Relaxed structures from a DFT study of Ga on Sc's site in ScAl7N8 (Cm)

They can include metastable forms and reference structures, such as a clean host or a free molecule. Learned potentials proposed many of the starting structures, and made any amorphous part.

A periodic cell (Al28GaN32Sc3), relaxed in r2SCAN:
64
Lattice="-5.0116 6.3218 5.4805 5.0116 6.3218 -5.4805 -5.0257 6.3218 -5.484" pbc="T T T"
Al 0.024 11.07 -8.243
N -0.629 9.504 -7.44
Al -2.515 9.49 -7.331
Al -2.448 12.644 -7.309
N -0.529 12.644 -7.298
Al -2.514 15.796 -7.332
N -3.027 6.321 -5.482
Al 0.015 6.32 -5.461
N 1.938 6.321 -5.468
Al -4.988 9.452 -5.465
N -3.035 9.485 -5.471
Sc -0.02 9.491 -5.483
N 2.062 9.472 -5.477
N -2.963 12.645 -5.483
Al -4.986 15.836 -5.466
N -3.033 15.802 -5.471
N -5.574 7.898 -4.555
Al 2.561 7.886 -4.559
N -5.574 17.388 -4.554
N -0.608 7.807 -4.505
Al -2.492 7.883 -4.546
N -5.602 10.944 -4.499
Al -2.472 11.08 -4.533
N -0.585 11.165 -4.463
Al -2.47 14.207 -4.532
N -5.599 14.344 -4.499
Al -4.987 7.895 -2.764
N -3.081 4.729 -2.728
Al 0.032 4.758 -2.745
N 1.945 4.759 -2.739
N -3.08 7.914 -2.729
Al 0.031 7.882 -2.745
N 1.945 7.885 -2.74
Al -4.987 11.041 -2.734
N -3.073 11.056 -2.718
Al 0.032 11.09 -2.697
Al -4.987 14.247 -2.734
N -3.073 14.23 -2.717
N -5.639 9.461 -1.96
N -0.621 6.32 -1.941
Al -2.44 3.162 -1.824
N -0.523 3.165 -1.825
Al -2.507 6.322 -1.845
Al -2.438 9.481 -1.826
N -0.52 9.477 -1.826
Al -7.479 12.643 -1.821
N -5.561 12.644 -1.829
Al -2.497 12.643 -1.81
N -0.592 12.644 -1.821
Al -4.979 6.322 0.037
N -3.019 6.322 0.019
Sc -0.015 6.321 0.005
Sc -5.03 9.474 -0.004
N -2.948 9.492 0.002
Ga -9.99 12.643 -0.004
Al -2.462 4.717 0.949
Al -2.46 7.926 0.948
Al -7.503 11.082 0.936
Al -2.45 11.077 0.922
N -5.595 7.8 1.018
N -5.62 11.157 0.976
N -3.073 4.752 2.761
Al -4.978 7.875 2.783
N -3.071 7.891 2.761

A periodic cell (Al28GaN32Sc3, charge +2), relaxed in r2SCAN:
64
Lattice="-5.0116 6.3218 5.4805 5.0116 6.3218 -5.4805 -5.0257 6.3218 -5.484" pbc="T T T"
N -0.751 11.798 -9.768
N -0.749 13.5 -9.77
Al 0.033 11.179 -8.128
N -0.615 9.547 -7.488
Al -2.492 9.504 -7.374
Al -2.457 12.646 -7.257
N -0.535 12.646 -7.12
Al -4.875 9.65 -5.638
Al -4.873 15.636 -5.64
N 2.119 9.408 -5.457
N -3.028 9.476 -5.491
Sc 0.01 9.485 -5.51
N -3.027 15.815 -5.491
N -3.01 12.646 -5.447
N -0.619 7.817 -4.527
Al 2.452 7.782 -4.534
Al -2.485 7.892 -4.54
N -5.589 10.879 -4.515
Al -2.455 11.093 -4.524
N -0.573 11.139 -4.472
Al -2.454 14.198 -4.524
N -5.588 14.411 -4.515
Al 0.018 4.785 -2.771
Al 0.018 7.862 -2.772
Al -4.959 11.014 -2.754
Al -4.959 14.278 -2.754
N -3.088 4.74 -2.727
N 1.911 4.777 -2.71
N -3.088 7.909 -2.726
N 1.911 7.872 -2.71
N -3.064 11.049 -2.728
Al 0.046 11.074 -2.735
N -3.063 14.242 -2.728
Al -4.978 7.792 -2.648
N -5.626 9.423 -2.006
N -0.529 3.165 -1.858
N -0.623 6.324 -1.927
Al -7.503 9.467 -1.894
N -0.528 9.482 -1.858
Al -7.437 12.646 -1.891
N -5.553 12.646 -1.909
N -0.604 12.646 -1.895
Al -2.444 3.151 -1.828
Al -2.498 6.324 -1.829
Al -2.443 9.498 -1.827
Al -2.531 12.646 -1.826
N -2.973 6.324 0.048
Sc -0.056 6.323 0.029
Sc -5.001 9.484 -0.029
N -2.892 9.562 0.023
N -7.971 12.645 -0.043
Al -5.064 12.646 -0.037
N -3.186 12.646 -0.05
Al -4.943 6.324 0.115
Al -2.453 4.682 0.945
Al -2.452 7.967 0.945
Al -7.496 11.078 0.941
Al -2.561 11.189 0.947
N -5.584 7.831 1.01
N -5.629 11.152 0.954
N -3.063 4.744 2.747
Al -4.964 7.896 2.746
N -3.063 7.904 2.747
Ga -4.801 6.322 5.244

A periodic cell (Al28GaN32Sc3, charge -2), relaxed in r2SCAN:
64
Lattice="-5.0116 6.3218 5.4805 5.0116 6.3218 -5.4805 -5.0257 6.3218 -5.484" pbc="T T T"
Al 0.01 11.078 -8.274
N -0.63 9.498 -7.458
Al -2.507 9.473 -7.327
Al -2.436 12.644 -7.286
N -0.519 12.645 -7.283
Al -0.204 6.313 -5.455
N 1.819 6.322 -5.467
Ga -4.904 6.373 -5.505
N -3.024 9.466 -5.465
Sc -0.013 9.515 -5.495
N 2.045 9.491 -5.496
Sc -5.035 12.643 -5.461
N -2.957 12.642 -5.464
N -3.028 15.819 -5.461
Al -4.998 15.902 -5.454
Al -4.998 9.384 -5.448
Al -2.429 7.845 -4.569
Al 2.462 7.875 -4.551
N -5.724 7.948 -4.495
N -5.599 10.924 -4.535
Al -2.46 11.067 -4.528
N -0.58 11.174 -4.467
Al -2.458 14.215 -4.527
N -5.594 14.368 -4.537
N -5.674 17.381 -4.526
N -0.502 7.926 -4.42
Al -5.011 7.896 -2.787
Al -4.975 11.023 -2.78
Al -4.971 14.267 -2.781
N -3.075 4.734 -2.745
Al 0.066 4.728 -2.682
N 1.959 4.761 -2.691
N -3.082 7.906 -2.746
Al 0.051 7.909 -2.689
N 1.942 7.883 -2.681
N -3.08 11.02 -2.736
Al 0.008 11.121 -2.677
N -3.076 14.266 -2.735
N -5.644 9.475 -1.962
N -5.462 12.646 -2.005
Al -2.506 6.321 -1.858
N -0.62 6.318 -1.922
N -0.734 12.639 -1.892
N -0.523 3.14 -1.795
Al -2.436 3.167 -1.827
Al -7.522 9.492 -1.842
Al -2.433 9.475 -1.836
N -0.522 9.501 -1.801
Al -7.411 12.642 -1.833
Al -2.591 12.642 -1.802
Al -4.971 6.32 0.044
N -3.012 6.323 0.014
Sc -4.998 9.439 -0.011
N -2.942 9.48 -0.016
N -7.148 12.615 -0.031
Al -2.455 4.707 0.94
Al -2.448 7.935 0.941
Al -7.401 11.081 0.933
Al -2.518 11.1 0.92
N -5.589 7.788 1.017
N -5.488 11.018 1.069
N -3.077 4.759 2.748
N -3.071 7.884 2.746
Al -4.997 7.841 2.811

A periodic cell (Al56GaN64Sc7), relaxed in r2SCAN:
128
Lattice="-10.0372 -6.3218 -0.0035 10.0372 -6.3218 0.0035 0.0141 -6.3218 10.9645" pbc="T T T"
N -2.945 -9.494 0.004
Al 0.034 -9.516 0.019
N 1.982 -9.489 0.016
Sc 5.014 -9.481 0.005
Ga -9.987 -6.322 0
N -8.03 -6.322 -0.001
Al -4.973 -6.322 0.028
N -3.021 -6.322 0.02
Sc -0.022 -6.322 0.003
N 2.049 -6.322 0
Al 5.026 -6.322 0.031
N 6.955 -6.322 0.02
N 1.982 -3.155 0.016
Sc 5.014 -3.162 0.005
N -2.945 -3.149 0.003
Al 0.034 -3.127 0.019
Al -2.454 -11.08 0.926
N -0.553 -11.062 0.935
Al 2.537 -11.083 0.942
Al -7.5 -7.882 0.938
Al -2.462 -7.926 0.946
Al 2.539 -7.891 0.946
Al 7.583 -7.885 0.929
Al 2.539 -4.753 0.946
Al -2.461 -4.717 0.945
N -0.553 -1.581 0.934
N -0.578 -8.022 0.985
N -5.612 -7.801 0.981
N 4.419 -7.813 0.992
N -5.612 -4.842 0.981
N 4.419 -4.83 0.991
N -0.578 -4.621 0.985
N -3.073 -11.081 2.744
Al 0.034 -11.068 2.724
Al -10.003 -7.898 2.72
Al -4.992 -7.883 2.743
Al 0.032 -7.927 2.746
Al 5.051 -7.883 2.745
N 6.964 -7.885 2.748
Al -4.991 -4.761 2.743
Al 5.051 -4.761 2.744
Al 0.032 -4.716 2.746
N 1.941 -11.051 2.754
N -8.096 -7.915 2.751
N -3.08 -7.888 2.754
N 1.937 -7.918 2.76
N -3.08 -4.756 2.753
N 1.937 -4.726 2.76
N -0.626 -9.501 3.524
N -5.644 -6.322 3.544
N 4.396 -6.322 3.546
N -0.626 -3.143 3.524
Al 2.51 -12.644 3.642
Al -2.511 -9.488 3.632
Al 7.527 -9.478 3.635
Al 2.51 -6.322 3.641
Al -2.435 -12.644 3.655
N -0.519 -12.644 3.661
Al -7.457 -9.481 3.655
N -5.537 -9.482 3.661
Al 2.58 -9.484 3.659
N 4.5 -9.483 3.664
Al -2.438 -6.322 3.656
N -0.519 -6.322 3.664
N -2.948 -12.644 5.48
Al 0.041 -12.644 5.507
N 1.995 -12.644 5.499
Sc 5.019 -12.644 5.482
N -7.975 -9.483 5.479
Al -4.976 -9.483 5.51
N -3.019 -9.479 5.496
Sc -0.012 -9.475 5.476
N 2.062 -9.482 5.482
Al 5.061 -9.483 5.514
N 7.019 -9.487 5.499
Sc 10.025 -9.49 5.48
N -2.946 -6.322 5.481
Al 0.041 -6.322 5.522
N 1.994 -6.322 5.499
Sc 5.016 -6.322 5.483
Al -2.46 -14.21 6.426
Al 2.558 -14.241 6.429
Al -2.46 -11.077 6.427
Al 7.58 -11.083 6.439
Al -7.482 -11.047 6.428
Al 2.558 -11.047 6.429
Al -2.458 -7.882 6.436
Al 2.556 -7.918 6.432
N -0.575 -14.134 6.468
N -0.575 -11.153 6.468
N -5.596 -10.968 6.472
N 4.445 -10.969 6.475
N -5.593 -7.996 6.471
N 4.441 -7.997 6.475
N -0.573 -7.799 6.5
N -0.573 -4.844 6.5
Al -4.983 -14.242 8.233
N -3.071 -14.239 8.24
Al 0.039 -14.209 8.23
N 1.947 -14.213 8.24
N -8.086 -11.079 8.241
Al 0.04 -11.078 8.23
N 1.947 -11.075 8.24
Al -4.983 -11.044 8.233
N -3.071 -11.049 8.24
Al 5.061 -11.05 8.237
Al -4.977 -7.915 8.233
N -3.063 -7.907 8.247
N 1.951 -7.887 8.245
Al -9.993 -11.09 8.263
N 6.975 -11.058 8.251
Al 0.044 -7.875 8.266
N -0.615 -12.644 9.027
N -5.632 -9.48 9.03
N 4.405 -9.485 9.034
Al -2.427 -15.807 9.142
N -0.512 -15.804 9.145
Al 2.52 -15.805 9.127
Al -7.461 -12.644 9.147
Al -2.499 -12.644 9.124
Al 2.581 -12.644 9.14
N 4.494 -12.643 9.145
Al -2.426 -9.48 9.141
N -0.512 -9.483 9.145
Al 2.52 -9.483 9.127
N -0.581 -6.322 9.143
N -5.539 -12.643 9.153
Al 7.55 -12.644 9.164

A periodic cell (Al28GaN32Sc3), relaxed in HSE06:
64
Lattice="-5.0116 6.3218 5.4805 5.0116 6.3218 -5.4805 -5.0257 6.3218 -5.484" pbc="T T T"
Al 0.02 11.066 -8.237
N -0.629 9.501 -7.43
Al -2.518 9.489 -7.335
Al -2.452 12.643 -7.309
N -0.533 12.642 -7.296
Al -2.52 15.797 -7.334
Ga -4.971 6.322 -5.482
N -3.016 6.322 -5.484
Al 0.027 6.323 -5.458
N 1.949 6.322 -5.466
Al -4.985 9.457 -5.468
N -3.03 9.485 -5.471
Sc -0.015 9.491 -5.484
N 2.06 9.472 -5.481
N -2.971 12.642 -5.483
Al -4.987 15.828 -5.467
N -3.032 15.802 -5.471
N -5.57 7.904 -4.552
Al 2.563 7.891 -4.555
N -5.57 17.382 -4.553
N -0.602 7.813 -4.512
Al -2.488 7.884 -4.542
N -5.598 10.95 -4.501
Al -2.473 11.081 -4.53
N -0.583 11.158 -4.472
Al -2.475 14.205 -4.531
N -5.6 14.336 -4.5
Al -4.992 7.898 -2.755
N -3.084 4.73 -2.729
Al 0.024 4.763 -2.746
N 1.941 4.758 -2.74
N -3.085 7.913 -2.728
Al 0.025 7.882 -2.746
N 1.941 7.884 -2.739
Al -4.991 11.039 -2.733
N -3.075 11.058 -2.715
Al 0.03 11.087 -2.703
Al -4.991 14.246 -2.733
N -3.075 14.229 -2.716
N -0.619 6.323 -1.93
N -5.642 9.463 -1.949
Al -2.439 3.163 -1.829
N -0.522 3.166 -1.827
Al -2.509 6.321 -1.846
Al -2.442 9.48 -1.827
N -0.525 9.478 -1.826
Al -7.475 12.643 -1.827
N -5.556 12.643 -1.823
Al -2.494 12.644 -1.811
N -0.586 12.642 -1.823
Al -4.98 6.322 0.037
N -3.019 6.321 0.019
Sc -0.016 6.322 0.007
Sc -5.029 9.473 -0.003
N -2.955 9.494 0.002
Al -2.461 4.716 0.947
Al -2.463 7.927 0.948
Al -7.498 11.08 0.938
Al -2.448 11.074 0.924
N -5.597 7.806 1.009
N -5.613 11.153 0.968
N -3.074 4.754 2.759
Al -4.984 7.877 2.777
N -3.075 7.889 2.76

A periodic cell (Al28GaN32Sc3, charge +1, net moment 1 μB), relaxed in HSE06:
64
Lattice="-5.0116 6.3218 5.4805 5.0116 6.3218 -5.4805 -5.0257 6.3218 -5.484" pbc="T T T"
Al 0.029 11.06 -8.253
N -0.613 9.504 -7.409
Al -2.509 9.494 -7.335
Al -2.457 12.643 -7.318
N -0.526 12.643 -7.317
Ga -4.973 6.321 -5.458
N -3.019 6.321 -5.48
Al 0.026 6.321 -5.464
N 1.942 6.321 -5.461
Al -4.979 9.457 -5.465
N -3.011 9.494 -5.468
Sc -0.044 9.527 -5.468
N 2.027 9.485 -5.478
N -3.001 12.644 -5.497
Al -4.98 15.83 -5.466
N -3.011 15.793 -5.469
N -5.577 7.912 -4.557
Al 2.552 7.894 -4.561
N -5.577 17.374 -4.557
N -0.591 7.831 -4.524
Al -2.481 7.883 -4.546
N -5.588 10.944 -4.495
Al -2.54 11.102 -4.526
Al -2.543 14.186 -4.526
N -5.588 14.342 -4.495
N -0.611 11.287 -4.434
Al 0.038 4.758 -2.754
Al -4.982 7.905 -2.773
Al 0.037 7.885 -2.754
N -3.078 4.729 -2.736
N 1.951 4.754 -2.741
N -3.078 7.915 -2.736
N 1.95 7.889 -2.742
Al -4.988 11.042 -2.72
N -3.075 11.061 -2.709
Al -4.989 14.244 -2.72
N -3.075 14.226 -2.709
Al 0.047 11.102 -2.646
N -0.609 6.321 -1.956
Al -2.488 6.322 -1.875
Al -7.521 9.472 -1.856
N -5.625 9.461 -1.928
Al -2.45 3.165 -1.825
N -0.524 3.163 -1.831
Al -2.451 9.477 -1.825
N -0.525 9.48 -1.831
Al -7.465 12.643 -1.817
N -5.556 12.643 -1.825
Al -2.501 12.643 -1.796
N -0.591 12.643 -1.794
Al -4.892 6.32 -0.059
N -2.98 6.321 0.005
Sc -0.047 6.321 -0.007
Sc -5.056 9.436 0.011
N -2.986 9.479 0.004
Al -7.492 11.082 0.935
Al -2.459 11.07 0.919
Al -2.445 4.708 0.954
N -5.624 7.676 1.049
Al -2.445 7.934 0.954
N -5.602 11.132 0.956
N -3.07 4.754 2.761
Al -4.963 7.863 2.837
N -3.069 7.89 2.761

A periodic cell (Al28GaN32Sc3, charge +2), relaxed in HSE06:
64
Lattice="-5.0116 6.3218 5.4805 5.0116 6.3218 -5.4805 -5.0257 6.3218 -5.484" pbc="T T T"
N -0.749 11.806 -9.76
N -0.749 13.491 -9.761
Al 0.028 11.173 -8.123
N -0.615 9.544 -7.472
Al -2.493 9.499 -7.373
Al -2.466 12.646 -7.259
N -0.541 12.647 -7.121
Al -4.876 9.653 -5.636
Al -4.874 15.635 -5.638
N 2.109 9.41 -5.46
N -3.032 9.467 -5.488
Sc 0.011 9.484 -5.509
N -3.031 15.824 -5.488
N -3.017 12.646 -5.447
N -0.606 7.821 -4.533
Al 2.458 7.788 -4.53
Al -2.474 7.886 -4.534
N -5.587 10.887 -4.52
Al -2.457 11.09 -4.528
N -0.574 11.133 -4.484
Al -2.457 14.201 -4.528
N -5.587 14.403 -4.522
Al 0.011 4.788 -2.769
Al 0.011 7.86 -2.769
Al -4.964 11.012 -2.754
Al -4.965 14.28 -2.755
N -3.092 4.739 -2.726
N 1.907 4.772 -2.709
N -3.092 7.909 -2.726
N 1.907 7.875 -2.708
N -3.065 11.051 -2.732
Al 0.044 11.071 -2.747
N -3.066 14.241 -2.732
Al -4.984 7.799 -2.642
N -5.627 9.427 -1.99
N -0.529 3.163 -1.854
N -0.62 6.324 -1.912
Al -7.505 9.471 -1.892
N -0.529 9.484 -1.855
Al -7.429 12.646 -1.899
N -5.545 12.646 -1.903
N -0.6 12.646 -1.904
Al -2.447 3.15 -1.829
Al -2.498 6.324 -1.834
Al -2.447 9.498 -1.829
Al -2.528 12.646 -1.829
N -2.97 6.324 0.043
Sc -0.056 6.323 0.032
Sc -5 9.486 -0.028
N -2.902 9.56 0.021
N -7.957 12.646 -0.05
Al -5.05 12.646 -0.035
N -3.172 12.646 -0.045
Al -4.941 6.324 0.114
Al -2.455 4.681 0.944
Al -2.455 7.966 0.944
Al -7.486 11.084 0.947
N -5.617 11.148 0.948
N -5.586 7.836 0.996
Al -2.554 11.183 0.951
N -3.065 4.745 2.746
Al -4.968 7.898 2.734
N -3.065 7.903 2.745
Ga -4.796 6.323 5.245

A periodic cell (Al28GaN32Sc3, charge -2), relaxed in HSE06:
64
Lattice="-5.0116 6.3218 5.4805 5.0116 6.3218 -5.4805 -5.0257 6.3218 -5.484" pbc="T T T"
Al 0.01 11.081 -8.275
N -0.626 9.501 -7.451
Al -2.507 9.474 -7.329
Al -2.437 12.646 -7.284
N -0.521 12.645 -7.28
Al -0.193 6.309 -5.454
N 1.829 6.322 -5.467
Ga -4.912 6.39 -5.494
N -3.02 9.469 -5.468
Sc -0.021 9.516 -5.494
N 2.029 9.495 -5.499
Sc -5.036 12.643 -5.46
N -2.964 12.643 -5.463
N -3.026 15.818 -5.462
Al -4.998 15.902 -5.456
Al -4.997 9.381 -5.448
Al -2.441 7.833 -4.578
Al 2.448 7.883 -4.548
N -5.74 7.951 -4.49
N -5.596 10.927 -4.54
Al -2.461 11.068 -4.528
N -0.577 11.17 -4.469
Al -2.457 14.216 -4.526
N -5.589 14.365 -4.543
N -5.671 17.389 -4.531
N -0.505 7.926 -4.426
Al -5.014 7.896 -2.785
Al -4.976 11.02 -2.781
Al -4.97 14.27 -2.783
N -3.074 4.735 -2.746
Al 0.064 4.728 -2.682
N 1.959 4.763 -2.69
N -3.083 7.903 -2.747
Al 0.043 7.906 -2.693
N 1.935 7.883 -2.678
N -3.079 11.019 -2.737
Al 0.008 11.121 -2.678
N -3.074 14.267 -2.735
N -5.641 9.475 -1.951
N -5.457 12.647 -2.01
Al -2.508 6.321 -1.858
N -0.618 6.316 -1.913
N -0.73 12.638 -1.878
N -0.524 3.14 -1.793
Al -2.437 3.169 -1.827
Al -7.523 9.492 -1.843
Al -2.435 9.472 -1.839
N -0.524 9.501 -1.803
Al -7.403 12.642 -1.838
Al -2.591 12.642 -1.805
Al -4.969 6.32 0.047
N -3.009 6.323 0.015
Sc -4.996 9.435 -0.009
N -2.946 9.479 -0.017
N -7.125 12.604 -0.038
Al -2.455 4.706 0.94
Al -2.445 7.936 0.939
Al -7.396 11.078 0.933
Al -2.519 11.098 0.921
N -5.585 7.792 1.017
N -5.482 11.011 1.067
N -3.077 4.758 2.748
N -3.067 7.886 2.743
Al -4.994 7.84 2.815

A periodic cell (Al28GaN32Sc3), relaxed in DD-RSH-CAM:
64
Lattice="-5.0116 6.3218 5.4805 5.0116 6.3218 -5.4805 -5.0257 6.3218 -5.484" pbc="T T T"
Al 0.02 11.065 -8.237
N -0.629 9.501 -7.43
Al -2.518 9.489 -7.336
Al -2.45 12.643 -7.309
N -0.534 12.642 -7.296
Al -2.52 15.797 -7.336
Ga -4.974 6.322 -5.482
Al 0.025 6.323 -5.456
N 1.948 6.322 -5.466
Al -4.985 9.457 -5.467
N -3.028 9.485 -5.471
Sc -0.013 9.49 -5.483
N 2.062 9.472 -5.481
N -2.969 12.642 -5.482
Al -4.987 15.828 -5.467
N -3.03 15.802 -5.47
Al 2.565 7.892 -4.555
N -5.571 17.379 -4.551
N -0.604 7.812 -4.512
N -5.571 7.907 -4.55
Al -2.488 7.883 -4.542
N -5.597 10.95 -4.501
Al -2.471 11.082 -4.529
N -0.583 11.158 -4.472
Al -2.473 14.204 -4.53
N -5.6 14.336 -4.5
Al -4.993 7.899 -2.755
N -3.085 4.73 -2.729
Al 0.023 4.765 -2.748
N 1.94 4.758 -2.74
N -3.086 7.913 -2.728
Al 0.024 7.88 -2.747
N 1.94 7.884 -2.739
Al -4.992 11.038 -2.734
N -3.076 11.058 -2.715
Al 0.03 11.087 -2.704
Al -4.992 14.248 -2.734
N -3.077 14.229 -2.716
N -0.62 6.323 -1.931
N -5.642 9.463 -1.949
Al -2.437 3.163 -1.83
N -0.522 3.166 -1.827
Al -2.509 6.321 -1.847
Al -2.44 9.48 -1.827
N -0.525 9.478 -1.826
Al -7.475 12.643 -1.827
N -5.558 12.643 -1.823
Al -2.494 12.644 -1.81
N -0.587 12.642 -1.826
Al -4.98 6.322 0.039
N -3.018 6.321 0.02
Sc -0.014 6.322 0.006
Sc -5.028 9.474 -0.003
N -2.953 9.494 0.002
N -8.028 12.644 -0.004
Al -2.459 4.714 0.948
Al -2.461 7.929 0.948
Al -7.498 11.082 0.938
Al -2.447 11.074 0.924
N -5.597 7.806 1.009
N -5.614 11.154 0.968
N -3.074 4.753 2.758
Al -4.984 7.877 2.777
N -3.076 7.89 2.759

A periodic cell (Al28GaN32Sc3, charge -2), relaxed in DD-RSH-CAM:
64
Lattice="-5.0116 6.3218 5.4805 5.0116 6.3218 -5.4805 -5.0257 6.3218 -5.484" pbc="T T T"
Al 0.011 11.08 -8.275
N -0.625 9.5 -7.451
Al -2.505 9.475 -7.33
Al -2.437 12.645 -7.284
N -0.523 12.645 -7.281
Al -0.201 6.31 -5.45
N 1.832 6.322 -5.467
Ga -4.938 6.388 -5.493
N -3.017 9.47 -5.467
Sc -0.021 9.516 -5.493
N 2.03 9.495 -5.499
Sc -5.034 12.643 -5.461
N -2.963 12.643 -5.462
N -3.024 15.818 -5.462
Al -4.999 15.9 -5.455
Al -4.998 9.382 -5.448
Al -2.437 7.832 -4.578
Al 2.45 7.884 -4.547
N -5.741 7.954 -4.489
N -5.596 10.927 -4.54
Al -2.458 11.07 -4.527
N -0.577 11.171 -4.469
Al -2.455 14.214 -4.525
N -5.588 14.364 -4.542
N -5.673 17.385 -4.528
N -0.505 7.925 -4.423
Al -5.013 7.897 -2.786
Al -4.976 11.02 -2.783
Al -4.971 14.27 -2.785
N -3.073 4.735 -2.746
Al 0.063 4.729 -2.683
N 1.957 4.762 -2.689
N -3.082 7.903 -2.746
Al 0.043 7.906 -2.693
N 1.934 7.883 -2.677
N -3.08 11.019 -2.737
Al 0.01 11.121 -2.679
N -3.075 14.267 -2.735
N -5.64 9.475 -1.951
N -5.457 12.647 -2.013
Al -2.506 6.321 -1.859
N -0.618 6.317 -1.913
N -0.732 12.638 -1.882
N -0.525 3.139 -1.794
Al -2.437 3.168 -1.827
Al -7.521 9.491 -1.843
Al -2.434 9.473 -1.838
N -0.525 9.502 -1.803
Al -7.399 12.642 -1.839
Al -2.592 12.642 -1.807
Al -4.971 6.32 0.048
N -3.01 6.323 0.014
Sc -4.997 9.436 -0.008
N -2.947 9.479 -0.017
N -7.126 12.605 -0.04
Al -2.453 4.704 0.939
Al -2.443 7.937 0.938
Al -7.393 11.081 0.932
Al -2.519 11.096 0.922
N -5.584 7.791 1.017
N -5.484 11.013 1.069
N -3.075 4.756 2.747
N -3.064 7.888 2.741
Al -4.992 7.839 2.814

A periodic cell (Al28GaN32Sc3, charge +1, net moment 1 μB), relaxed in DD-RSH-CAM:
64
Lattice="-5.0116 6.3218 5.4805 5.0116 6.3218 -5.4805 -5.0257 6.3218 -5.484" pbc="T T T"
Al 0.028 11.058 -8.255
N -0.614 9.505 -7.409
Al -2.509 9.495 -7.336
Al -2.456 12.643 -7.32
N -0.527 12.644 -7.319
Ga -4.976 6.321 -5.457
N -3.02 6.321 -5.48
Al 0.024 6.321 -5.461
N 1.941 6.321 -5.461
Al -4.98 9.457 -5.463
N -3.009 9.495 -5.468
Sc -0.039 9.521 -5.47
N 2.03 9.485 -5.478
N -2.998 12.644 -5.498
Al -4.98 15.829 -5.464
N -3.008 15.792 -5.469
N -5.579 7.915 -4.556
Al 2.553 7.894 -4.561
N -5.578 17.371 -4.556
N -0.594 7.83 -4.522
Al -2.482 7.882 -4.546
N -5.587 10.945 -4.495
Al -2.54 11.104 -4.525
Al -2.546 14.183 -4.525
N -5.586 14.342 -4.495
N -0.61 11.292 -4.435
Al 0.036 4.761 -2.754
Al -4.983 7.907 -2.775
Al 0.036 7.883 -2.754
N -3.08 4.729 -2.736
N 1.948 4.754 -2.742
N -3.08 7.915 -2.736
N 1.948 7.889 -2.742
Al -4.989 11.04 -2.721
N -3.075 11.061 -2.71
Al -4.99 14.247 -2.72
N -3.075 14.225 -2.709
Al 0.047 11.104 -2.643
N -0.611 6.321 -1.956
Al -2.488 6.322 -1.877
Al -7.521 9.471 -1.858
N -5.626 9.46 -1.929
Al -2.448 3.165 -1.826
N -0.524 3.162 -1.832
Al -2.449 9.478 -1.825
N -0.525 9.481 -1.831
Al -7.465 12.643 -1.816
N -5.557 12.643 -1.826
Al -2.502 12.643 -1.795
N -0.592 12.643 -1.796
Al -4.888 6.319 -0.065
N -2.978 6.321 0.005
Sc -0.044 6.321 -0.008
Sc -5.051 9.443 0.008
N -2.982 9.479 0.004
Al -7.493 11.083 0.935
Al -2.458 11.071 0.92
Al -2.442 4.706 0.955
N -5.624 7.67 1.049
Al -2.44 7.935 0.955
N -5.605 11.133 0.958
N -3.071 4.754 2.761
Al -4.962 7.861 2.843
N -3.07 7.89 2.76

A periodic cell (Al28GaN32Sc3, charge +2), relaxed in DD-RSH-CAM:
64
Lattice="-5.0116 6.3218 5.4805 5.0116 6.3218 -5.4805 -5.0257 6.3218 -5.484" pbc="T T T"
N -0.76 11.807 -9.75
N -0.76 13.488 -9.751
Al 0.03 11.18 -8.123
N -0.613 9.547 -7.477
Al -2.49 9.501 -7.377
Al -2.459 12.646 -7.257
N -0.536 12.646 -7.116
Al -4.866 9.671 -5.648
Al -4.865 15.618 -5.649
N 2.11 9.408 -5.457
N -3.029 9.477 -5.491
Sc 0.01 9.483 -5.509
N -3.029 15.814 -5.491
N -3.015 12.646 -5.447
N -0.615 7.82 -4.533
Al 2.453 7.78 -4.53
Al -2.481 7.887 -4.54
N -5.583 10.889 -4.523
Al -2.451 11.097 -4.524
N -0.57 11.133 -4.475
Al -2.451 14.195 -4.524
N -5.583 14.401 -4.523
Al 0.013 4.791 -2.776
Al 0.013 7.857 -2.776
Al -4.963 11.01 -2.757
Al -4.963 14.282 -2.757
N -3.089 4.741 -2.727
N 1.907 4.775 -2.709
N -3.089 7.907 -2.726
N 1.907 7.873 -2.708
N -3.064 11.048 -2.73
Al 0.048 11.074 -2.74
N -3.064 14.243 -2.73
Al -4.981 7.791 -2.643
N -5.624 9.424 -1.996
N -0.527 3.168 -1.857
N -0.622 6.324 -1.921
Al -7.501 9.469 -1.896
N -0.527 9.48 -1.857
Al -7.435 12.646 -1.893
N -5.553 12.646 -1.907
N -0.603 12.646 -1.902
Al -2.445 3.151 -1.826
Al -2.497 6.324 -1.83
Al -2.444 9.497 -1.826
Al -2.532 12.646 -1.828
N -2.973 6.324 0.046
Sc -0.054 6.323 0.028
Sc -5.001 9.486 -0.028
N -2.901 9.562 0.024
N -7.966 12.646 -0.046
Al -5.06 12.646 -0.037
N -3.184 12.646 -0.046
Al -4.946 6.324 0.119
Al -2.45 4.68 0.942
Al -2.45 7.968 0.942
Al -7.492 11.082 0.941
N -5.626 11.15 0.948
N -5.582 7.837 1.005
Al -2.558 11.19 0.951
N -3.061 4.743 2.742
Al -4.964 7.895 2.741
N -3.06 7.905 2.742
Ga -4.809 6.324 5.256
